Relaxed structures from a DFT study of MeOH adsorbed on bare TiN(111), ending in Ti

They can include metastable forms and reference structures, such as a clean host or a free molecule. Learned potentials proposed many of the starting structures, and made any amorphous part.

A slab (CH4N36O13Ti48, net moment 4.4 μB), relaxed in RPBE with the first 48 atoms held:
102
Lattice="10.4686 0 0 -5.2343 9.066 0 0 0 25.2925" pbc="T T F"
O 1.745 0 5.059
O 6.979 0 5.059
O -0.872 1.512 5.059
O 4.361 1.512 5.059
O 1.745 3.022 5.059
O 6.979 3.022 5.059
O -0.872 4.533 5.059
O 4.361 4.533 5.059
O -3.489 6.044 5.059
O 1.745 6.044 5.059
O -0.872 7.555 5.059
O 4.361 7.555 5.059
Ti 3.489 0 6.02
Ti 8.724 0 6.02
Ti 0.872 1.512 6.02
Ti 6.107 1.512 6.02
Ti -1.745 3.022 6.02
Ti 3.489 3.022 6.02
Ti 0.872 4.533 6.02
Ti 6.107 4.533 6.02
Ti -1.745 6.044 6.02
Ti 3.489 6.044 6.02
Ti -4.361 7.555 6.02
Ti 0.872 7.555 6.02
N 0 0 7.254
N 5.234 0 7.254
N 2.617 1.512 7.254
N 7.852 1.512 7.254
N 0 3.022 7.254
N 5.234 3.022 7.254
N -2.617 4.533 7.254
N 2.617 4.533 7.254
N 0 6.044 7.254
N 5.234 6.044 7.254
N -2.617 7.555 7.254
N 2.617 7.555 7.254
Ti 1.745 0 8.487
Ti 6.979 0 8.487
Ti -0.872 1.512 8.487
Ti 4.361 1.512 8.487
Ti 1.745 3.022 8.487
Ti 6.979 3.022 8.487
Ti -0.872 4.533 8.487
Ti 4.361 4.533 8.487
Ti -3.489 6.044 8.487
Ti 1.745 6.044 8.487
Ti -0.872 7.555 8.487
Ti 4.361 7.555 8.487
N 3.491 0.001 9.738
N 8.727 0.002 9.738
N 0.873 1.512 9.738
N 6.108 1.513 9.739
N -1.744 3.027 9.739
N 3.491 3.026 9.737
N 0.874 4.536 9.739
N 6.108 4.54 9.741
N -1.744 6.048 9.736
N 3.495 6.047 9.743
N -4.362 7.557 9.743
N 0.875 7.558 9.737
Ti 5.232 0.002 10.998
Ti 2.619 1.51 10.992
Ti 7.853 1.511 10.992
Ti 0.001 3.022 10.991
Ti 5.241 3.027 10.986
Ti -2.616 4.535 10.995
Ti 2.617 4.54 10.994
Ti -0.006 6.044 10.993
Ti 5.234 6.047 11.004
Ti -2.624 7.556 10.984
Ti 2.617 7.551 10.986
Ti -5.228 9.06 10.999
N 1.751 0.017 12.231
N 6.98 0.008 12.228
N -0.871 1.521 12.233
N 4.369 1.52 12.222
N 1.743 3.026 12.228
N 6.987 3.013 12.228
N -0.862 4.529 12.234
N 4.36 4.529 12.247
N -3.485 6.05 12.249
N 1.737 6.047 12.225
N -0.863 7.559 12.231
N 4.356 7.565 12.25
Ti 8.719 0.028 13.337
Ti 0.863 1.525 13.344
Ti 6.097 1.527 13.346
Ti -1.75 3.049 13.346
Ti 3.479 2.992 13.332
Ti 0.886 4.547 13.345
Ti -1.735 6.077 13.342
Ti 0.917 7.556 13.339
Ti -1.757 9.04 13.344
Ti 6.102 4.537 13.359
Ti 3.515 6.063 13.366
Ti -4.327 7.557 13.386
O 5.192 5.961 14.671
C -2.534 7.59 15.033
H -2.065 6.661 15.465
H -1.933 8.417 15.492
H 5.149 5.932 15.637
H -3.506 7.674 15.569
